Relaxed structures from a DFT study of the Σ99 (771)[1-10] symmetric tilt grain boundary in diamond-cubic Ge

They can include metastable forms and reference structures, such as a clean host or a free molecule. Learned potentials proposed many of the starting structures, and made any amorphous part.

One form of the boundary (Ge112), relaxed in r2SCAN:
112
Lattice="4.014 0 0 -2.007 19.9694 0 0 0 32.0054" pbc="T T T"
Ge 2.007 19.341 0.186
Ge 0 17.947 0.521
Ge 0 12.348 0.932
Ge 2.007 13.765 0.892
Ge 0 6.695 1.202
Ge 2.007 8.098 1.185
Ge 2.007 2.32 1.656
Ge 0 0.932 2.06
Ge 0 16.731 2.736
Ge 2.007 15.31 2.839
Ge 2.007 9.742 3.045
Ge 0 11.154 3.053
Ge 2.007 4.076 3.304
Ge 0 5.457 3.264
Ge 2.007 19.644 4.303
Ge 0 18.259 4.712
Ge 0 12.672 5.038
Ge 2.007 14.116 5.027
Ge 0 7.076 5.085
Ge 2.007 8.454 5.089
Ge 2.007 2.831 5.334
Ge 0 1.541 5.839
Ge 2.007 4.444 7.084
Ge 0 5.763 7.084
Ge 2.007 9.88 7.084
Ge 0 11.294 7.084
Ge 2.007 15.6 7.084
Ge 0 17.084 7.084
Ge 0 1.541 8.329
Ge 2.007 2.831 8.833
Ge 0 7.076 9.083
Ge 2.007 8.454 9.079
Ge 0 12.672 9.129
Ge 2.007 14.116 9.14
Ge 0 18.259 9.455
Ge 2.007 19.644 9.865
Ge 2.007 4.076 10.863
Ge 0 5.457 10.904
Ge 2.007 9.742 11.122
Ge 0 11.154 11.114
Ge 2.007 15.31 11.328
Ge 0 16.731 11.431
Ge 0 0.932 12.107
Ge 2.007 2.32 12.512
Ge 0 6.695 12.965
Ge 2.007 8.098 12.982
Ge 0 12.348 13.236
Ge 2.007 13.765 13.275
Ge 0 17.947 13.646
Ge 2.007 19.341 13.981
Ge 2.007 3.582 14.642
Ge 0 5.003 14.757
Ge 2.007 9.282 15.084
Ge 0 10.687 15.086
Ge 2.007 14.967 15.413
Ge 0 16.387 15.528
Ge 0 0.628 16.189
Ge 2.007 2.023 16.524
Ge 0 6.205 16.895
Ge 2.007 7.621 16.934
Ge 0 11.872 17.188
Ge 2.007 13.274 17.205
Ge 0 17.65 17.658
Ge 2.007 19.038 18.063
Ge 2.007 3.238 18.739
Ge 0 4.659 18.842
Ge 0 10.227 19.048
Ge 2.007 8.815 19.056
Ge 2.007 14.513 19.266
Ge 0 15.893 19.307
Ge 0 0.325 20.305
Ge 2.007 1.711 20.715
Ge 0 5.853 21.03
Ge 2.007 7.297 21.041
Ge 0 11.516 21.091
Ge 2.007 12.893 21.087
Ge 0 17.139 21.337
Ge 2.007 18.429 21.841
Ge 2.007 2.885 23.086
Ge 0 4.37 23.086
Ge 2.007 8.675 23.086
Ge 0 10.09 23.086
Ge 2.007 14.206 23.086
Ge 0 15.525 23.086
Ge 2.007 18.429 24.331
Ge 0 17.139 24.836
Ge 0 5.853 25.143
Ge 2.007 7.297 25.132
Ge 0 11.516 25.081
Ge 2.007 12.893 25.085
Ge 2.007 1.711 25.458
Ge 0 0.325 25.867
Ge 2.007 14.513 26.906
Ge 0 15.893 26.866
Ge 2.007 8.815 27.117
Ge 0 10.227 27.125
Ge 0 4.659 27.331
Ge 2.007 3.238 27.434
Ge 2.007 19.038 28.11
Ge 0 17.65 28.514
Ge 0 11.872 28.985
Ge 2.007 13.274 28.968
Ge 2.007 7.621 29.238
Ge 0 6.205 29.278
Ge 2.007 2.023 29.649
Ge 0 0.628 29.984
Ge 0 16.387 30.645
Ge 2.007 14.967 30.759
Ge 2.007 9.282 31.089
Ge 0 10.687 31.087
Ge 0 5.003 31.416
Ge 2.007 3.582 31.531

One form of the boundary (Ge116), relaxed in r2SCAN:
116
Lattice="4.014 0 0 -2.007 19.9694 0 0 0 33.2066" pbc="T T T"
Ge 2.007 17.727 0.218
Ge 2.007 12.048 0.736
Ge 0 13.446 0.681
Ge 2.007 6.523 1.048
Ge 0 7.922 0.993
Ge 0 2.243 1.511
Ge 2.007 0.813 1.748
Ge 2.007 16.47 2.361
Ge 0 15.054 2.575
Ge 0 9.499 2.937
Ge 2.007 10.898 2.905
Ge 2.007 5.335 3.185
Ge 0 3.934 3.277
Ge 0 19.476 3.828
Ge 2.007 18.067 4.204
Ge 0 13.869 4.8
Ge 2.007 12.448 4.879
Ge 2.007 6.929 5.092
Ge 0 8.329 5.086
Ge 0 2.676 5.338
Ge 2.007 1.292 5.423
Ge 2.007 16.808 6.421
Ge 0 15.408 6.792
Ge 0 9.834 7.096
Ge 2.007 11.271 7.086
Ge 0 4.278 7.168
Ge 2.007 5.652 7.154
Ge 2.007 0.029 7.43
Ge 2.007 18.701 7.925
Ge 2.007 1.644 9.166
Ge 0 2.963 9.166
Ge 2.007 7.065 9.166
Ge 0 8.474 9.166
Ge 2.007 12.745 9.166
Ge 0 14.227 9.166
Ge 2.007 18.701 10.408
Ge 2.007 0.029 10.902
Ge 0 4.278 11.165
Ge 2.007 5.652 11.178
Ge 0 9.834 11.236
Ge 2.007 11.271 11.246
Ge 0 15.408 11.54
Ge 2.007 16.808 11.912
Ge 2.007 1.292 12.909
Ge 0 2.676 12.994
Ge 2.007 6.929 13.241
Ge 0 8.329 13.246
Ge 2.007 12.448 13.453
Ge 0 13.869 13.533
Ge 2.007 18.067 14.129
Ge 0 19.476 14.504
Ge 0 3.934 15.056
Ge 2.007 5.335 15.147
Ge 0 9.499 15.396
Ge 2.007 10.898 15.427
Ge 0 15.054 15.758
Ge 2.007 16.47 15.971
Ge 2.007 0.813 16.585
Ge 0 2.243 16.822
Ge 2.007 6.523 17.284
Ge 0 7.922 17.339
Ge 2.007 12.048 17.597
Ge 0 13.446 17.651
Ge 2.007 17.727 18.114
Ge 0 19.157 18.351
Ge 0 3.5 18.965
Ge 2.007 4.916 19.178
Ge 0 9.072 19.509
Ge 2.007 10.47 19.54
Ge 0 14.634 19.789
Ge 2.007 16.035 19.88
Ge 2.007 0.493 20.432
Ge 0 1.903 20.807
Ge 2.007 6.101 21.403
Ge 0 7.522 21.483
Ge 2.007 11.64 21.689
Ge 0 13.041 21.695
Ge 2.007 17.293 21.942
Ge 0 18.677 22.027
Ge 0 3.161 23.024
Ge 2.007 4.562 23.395
Ge 0 8.698 23.69
Ge 2.007 10.136 23.699
Ge 0 14.318 23.757
Ge 2.007 15.692 23.771
Ge 0 19.94 24.033
Ge 0 1.268 24.528
Ge 2.007 5.742 25.77
Ge 0 7.225 25.77
Ge 2.007 11.495 25.77
Ge 0 12.904 25.77
Ge 2.007 17.007 25.77
Ge 0 18.325 25.77
Ge 0 1.268 27.011
Ge 0 19.94 27.506
Ge 0 8.698 27.849
Ge 2.007 10.136 27.84
Ge 0 14.318 27.782
Ge 2.007 15.692 27.768
Ge 2.007 4.562 28.144
Ge 0 3.161 28.515
Ge 0 18.677 29.513
Ge 2.007 17.293 29.598
Ge 2.007 11.64 29.85
Ge 0 13.041 29.844
Ge 2.007 6.101 30.136
Ge 0 7.522 30.056
Ge 0 1.903 30.732
Ge 2.007 0.493 31.108
Ge 2.007 16.035 31.659
Ge 0 14.634 31.75
Ge 0 9.072 32.031
Ge 2.007 10.47 31.999
Ge 2.007 4.916 32.361
Ge 0 3.5 32.574
Ge 0 19.157 33.188

One form of the boundary (Ge120), relaxed in r2SCAN:
120
Lattice="4.014 0 0 -2.007 19.9694 0 0 0 34.3895" pbc="T T T"
Ge 2.007 14.802 0.15
Ge 0 10.68 0.547
Ge 2.007 9.289 0.655
Ge 0 5.167 1.053
Ge 2.007 3.759 1.227
Ge 2.007 19.339 1.644
Ge 0 17.889 1.746
Ge 2.007 13.608 2.325
Ge 0 12.209 2.526
Ge 2.007 8.14 2.868
Ge 0 6.741 2.968
Ge 2.007 2.531 3.318
Ge 0 1.11 3.37
Ge 0 16.619 3.839
Ge 2.007 15.21 4.186
Ge 0 11.054 4.779
Ge 2.007 9.646 4.878
Ge 0 5.555 5.122
Ge 2.007 4.147 5.174
Ge 0 18.414 5.446
Ge 2.007 19.809 5.41
Ge 2.007 13.977 6.421
Ge 0 12.584 6.791
Ge 0 7.048 7.131
Ge 2.007 8.482 7.106
Ge 0 1.465 7.215
Ge 2.007 2.847 7.21
Ge 0 17.159 7.464
Ge 2.007 15.856 7.952
Ge 0 0.139 9.199
Ge 2.007 4.27 9.199
Ge 0 5.682 9.199
Ge 2.007 9.948 9.199
Ge 0 11.424 9.199
Ge 0 18.784 9.199
Ge 2.007 15.856 10.446
Ge 0 17.159 10.933
Ge 0 1.465 11.182
Ge 2.007 2.847 11.187
Ge 0 7.048 11.266
Ge 2.007 8.482 11.292
Ge 0 12.584 11.606
Ge 2.007 13.977 11.977
Ge 0 18.414 12.951
Ge 2.007 19.809 12.987
Ge 2.007 4.147 13.223
Ge 0 5.555 13.276
Ge 2.007 9.646 13.52
Ge 0 11.054 13.618
Ge 2.007 15.21 14.211
Ge 0 16.619 14.558
Ge 0 1.11 15.027
Ge 2.007 2.531 15.079
Ge 0 6.741 15.43
Ge 2.007 8.14 15.53
Ge 0 12.209 15.872
Ge 2.007 13.608 16.073
Ge 0 17.889 16.652
Ge 2.007 19.339 16.753
Ge 2.007 3.759 17.17
Ge 0 5.167 17.345
Ge 2.007 9.289 17.742
Ge 0 10.68 17.85
Ge 2.007 14.802 18.247
Ge 0 16.211 18.422
Ge 0 0.631 18.839
Ge 2.007 2.081 18.94
Ge 0 6.362 19.519
Ge 2.007 7.761 19.72
Ge 0 11.829 20.062
Ge 2.007 13.228 20.162
Ge 0 17.439 20.513
Ge 2.007 18.86 20.565
Ge 2.007 3.351 21.034
Ge 0 4.76 21.381
Ge 2.007 8.916 21.974
Ge 0 10.323 22.072
Ge 2.007 14.414 22.316
Ge 0 15.822 22.369
Ge 0 0.16 22.605
Ge 2.007 1.555 22.641
Ge 0 5.992 23.615
Ge 2.007 7.386 23.986
Ge 0 11.487 24.3
Ge 2.007 12.922 24.326
Ge 0 17.123 24.405
Ge 2.007 18.504 24.41
Ge 2.007 2.81 24.659
Ge 0 4.113 25.146
Ge 2.007 1.186 26.393
Ge 2.007 8.546 26.393
Ge 0 10.022 26.393
Ge 2.007 14.287 26.393
Ge 0 15.699 26.393
Ge 2.007 19.831 26.393
Ge 0 4.113 27.641
Ge 2.007 2.81 28.128
Ge 0 17.123 28.382
Ge 2.007 18.504 28.377
Ge 0 11.487 28.487
Ge 2.007 12.922 28.461
Ge 2.007 7.386 28.801
Ge 0 5.992 29.171
Ge 2.007 1.555 30.146
Ge 0 0.16 30.182
Ge 0 15.822 30.418
Ge 2.007 14.414 30.471
Ge 0 10.323 30.715
Ge 2.007 8.916 30.813
Ge 0 4.76 31.406
Ge 2.007 3.351 31.753
Ge 2.007 18.86 32.222
Ge 0 17.439 32.274
Ge 2.007 13.228 32.624
Ge 0 11.829 32.724
Ge 2.007 7.761 33.066
Ge 0 6.362 33.267
Ge 2.007 2.081 33.846
Ge 0 0.631 33.948
Ge 0 16.211 34.365

The cleaved cell (Ge112), relaxed in r2SCAN:
112
Lattice="4.014 0 0 -2.007 19.9694 0 0 0 45.0054" pbc="T T F"
Ge 2.008 5.62 6.522
Ge 2.008 3.292 7.694
Ge 2.008 8.311 7.793
Ge 0.001 6.612 7.981
Ge 0.001 1.952 8.138
Ge 2.008 14.205 8.495
Ge 0.001 18.353 8.681
Ge 0.001 12.936 9.146
Ge 2.008 19.773 9.37
Ge 2.008 4.019 10.1
Ge 0.001 5.418 10.115
Ge 2.008 9.366 10.131
Ge 0.001 10.81 10.317
Ge 2.008 15.423 10.694
Ge 0.001 16.946 10.766
Ge 0.001 0.989 11.563
Ge 2.008 2.354 11.861
Ge 0.001 6.606 12.216
Ge 2.008 8.002 12.196
Ge 0.001 12.259 12.403
Ge 2.008 13.744 12.522
Ge 0.001 17.947 13.031
Ge 2.008 19.341 13.387
Ge 2.008 3.611 13.969
Ge 0.001 5.011 14.079
Ge 2.008 9.237 14.288
Ge 0.001 10.66 14.327
Ge 2.008 14.894 14.706
Ge 0.001 16.34 14.854
Ge 0.001 0.631 15.547
Ge 2.008 2.035 15.849
Ge 0.001 6.219 16.198
Ge 2.008 7.641 16.21
Ge 0.001 11.827 16.454
Ge 2.008 13.239 16.513
Ge 0.001 17.611 16.974
Ge 2.008 19.021 17.395
Ge 2.008 3.244 18.055
Ge 0.001 4.678 18.153
Ge 2.008 8.805 18.347
Ge 0.001 10.222 18.347
Ge 2.008 14.476 18.574
Ge 0.001 15.869 18.627
Ge 0.001 0.309 19.627
Ge 2.008 1.713 20.032
Ge 0.001 5.852 20.342
Ge 2.008 7.303 20.349
Ge 0.001 11.502 20.395
Ge 2.008 12.882 20.409
Ge 0.001 17.117 20.649
Ge 2.008 18.412 21.159
Ge 2.008 2.884 22.404
Ge 0.001 4.377 22.403
Ge 2.008 8.669 22.401
Ge 0.001 10.085 22.398
Ge 2.008 14.194 22.405
Ge 0.001 15.513 22.399
Ge 2.008 18.418 23.644
Ge 0.001 17.124 24.144
Ge 0.001 11.503 24.397
Ge 2.008 12.88 24.402
Ge 0.001 5.855 24.463
Ge 2.008 7.299 24.455
Ge 2.008 1.719 24.78
Ge 0.001 0.322 25.172
Ge 2.008 14.488 26.228
Ge 0.001 15.871 26.164
Ge 0.001 10.215 26.442
Ge 2.008 8.807 26.454
Ge 0.001 4.678 26.655
Ge 2.008 3.255 26.758
Ge 2.008 19.04 27.408
Ge 0.001 17.633 27.796
Ge 0.001 11.826 28.325
Ge 2.008 13.234 28.286
Ge 0.001 6.219 28.611
Ge 2.008 7.632 28.594
Ge 2.008 2.061 28.977
Ge 0.001 0.658 29.257
Ge 0.001 16.354 29.908
Ge 2.008 14.917 30.075
Ge 0.001 10.661 30.449
Ge 2.008 9.246 30.501
Ge 0.001 5.031 30.747
Ge 2.008 3.619 30.876
Ge 2.008 19.386 31.427
Ge 0.001 17.979 31.706
Ge 2.008 13.724 32.232
Ge 0.001 12.258 32.345
Ge 0.001 6.629 32.612
Ge 2.008 8.032 32.616
Ge 2.008 2.383 33.002
Ge 0.001 1.001 33.276
Ge 0.001 16.889 33.915
Ge 2.008 15.413 34.069
Ge 0.001 10.986 34.47
Ge 2.008 9.513 34.625
Ge 0.001 5.345 34.65
Ge 2.008 3.968 34.822
Ge 0.001 0.099 35.576
Ge 0.001 18.588 35.729
Ge 2.008 14.054 36.186
Ge 0.001 12.615 36.325
Ge 2.008 7.962 36.698
Ge 0.001 6.525 36.771
Ge 2.008 3.198 37.157
Ge 2.008 16.165 37.37
Ge 0.001 1.601 37.67
Ge 2.008 10.098 37.825
Ge 0.001 17.446 37.97
Ge 0.001 4.491 38.395
Ge 0.001 11.348 38.483

The cleaved cell (Ge112), relaxed in r2SCAN:
112
Lattice="4.014 0 0 -2.007 19.9694 0 0 0 45.0054" pbc="T T F"
Ge 0.001 6.009 6.515
Ge 2.008 9.767 6.818
Ge 2.008 4.722 7.23
Ge 0.001 17.5 7.556
Ge 0.001 10.901 7.707
Ge 0.001 1.211 7.995
Ge 2.008 16.198 8.171
Ge 2.008 2.628 8.465
Ge 0.001 6.955 8.831
Ge 2.008 8.432 8.957
Ge 0.001 12.703 9.34
Ge 2.008 14.127 9.46
Ge 0.001 18.399 9.924
Ge 2.008 19.849 10.071
Ge 2.008 3.97 10.577
Ge 0.001 5.396 10.735
Ge 2.008 9.62 11.106
Ge 0.001 11.058 11.223
Ge 2.008 15.356 11.626
Ge 0.001 16.788 11.764
Ge 0.001 1.002 12.266
Ge 2.008 2.403 12.483
Ge 0.001 6.598 12.871
Ge 2.008 8.007 12.975
Ge 0.001 12.282 13.356
Ge 2.008 13.711 13.459
Ge 0.001 18.001 13.903
Ge 2.008 19.407 14.151
Ge 2.008 3.615 14.643
Ge 0.001 5.016 14.769
Ge 2.008 9.201 15.103
Ge 0.001 10.61 15.173
Ge 2.008 14.951 15.575
Ge 0.001 16.382 15.714
Ge 0.001 0.664 16.322
Ge 2.008 2.064 16.57
Ge 0.001 6.194 16.933
Ge 2.008 7.598 16.999
Ge 0.001 11.82 17.275
Ge 2.008 13.228 17.328
Ge 0.001 17.654 17.818
Ge 2.008 19.056 18.187
Ge 2.008 3.252 18.802
Ge 0.001 4.666 18.907
Ge 2.008 8.789 19.131
Ge 0.001 10.197 19.148
Ge 2.008 14.488 19.377
Ge 0.001 15.872 19.435
Ge 0.001 0.329 20.419
Ge 2.008 1.723 20.798
Ge 0.001 5.85 21.107
Ge 2.008 7.287 21.131
Ge 0.001 11.493 21.189
Ge 2.008 12.868 21.193
Ge 0.001 17.128 21.45
Ge 2.008 18.423 21.947
Ge 2.008 2.897 23.177
Ge 0.001 4.376 23.181
Ge 2.008 8.662 23.183
Ge 0.001 10.071 23.188
Ge 2.008 14.191 23.182
Ge 0.001 15.509 23.19
Ge 2.008 18.424 24.43
Ge 0.001 17.128 24.927
Ge 2.008 7.291 25.238
Ge 0.001 11.498 25.182
Ge 2.008 12.872 25.178
Ge 0.001 5.853 25.252
Ge 2.008 1.726 25.563
Ge 0.001 0.334 25.952
Ge 0.001 15.874 26.945
Ge 2.008 14.489 26.993
Ge 2.008 8.798 27.235
Ge 0.001 10.205 27.229
Ge 2.008 3.259 27.55
Ge 0.001 4.676 27.456
Ge 2.008 19.056 28.187
Ge 0.001 17.654 28.559
Ge 2.008 13.234 29.046
Ge 0.001 11.827 29.104
Ge 0.001 6.214 29.425
Ge 2.008 7.622 29.378
Ge 2.008 2.064 29.775
Ge 0.001 0.665 30.047
Ge 0.001 16.381 30.665
Ge 2.008 14.946 30.8
Ge 0.001 10.638 31.22
Ge 2.008 9.22 31.286
Ge 0.001 5.016 31.577
Ge 2.008 3.614 31.685
Ge 2.008 19.398 32.226
Ge 0.001 17.988 32.478
Ge 2.008 13.772 32.952
Ge 0.001 12.316 33.051
Ge 2.008 8.023 33.416
Ge 0.001 6.604 33.479
Ge 2.008 2.384 33.837
Ge 0.001 0.98 34.115
Ge 0.001 16.886 34.677
Ge 2.008 15.404 34.795
Ge 0.001 11.039 35.19
Ge 2.008 9.596 35.325
Ge 0.001 5.356 35.623
Ge 2.008 3.955 35.729
Ge 2.008 19.83 36.361
Ge 0.001 13.094 36.475
Ge 0.001 18.344 36.661
Ge 0.001 7.365 36.983
Ge 2.008 14.378 37.104
Ge 2.008 2.294 37.506
Ge 2.008 8.635 37.672
Ge 0.001 1.249 38.491
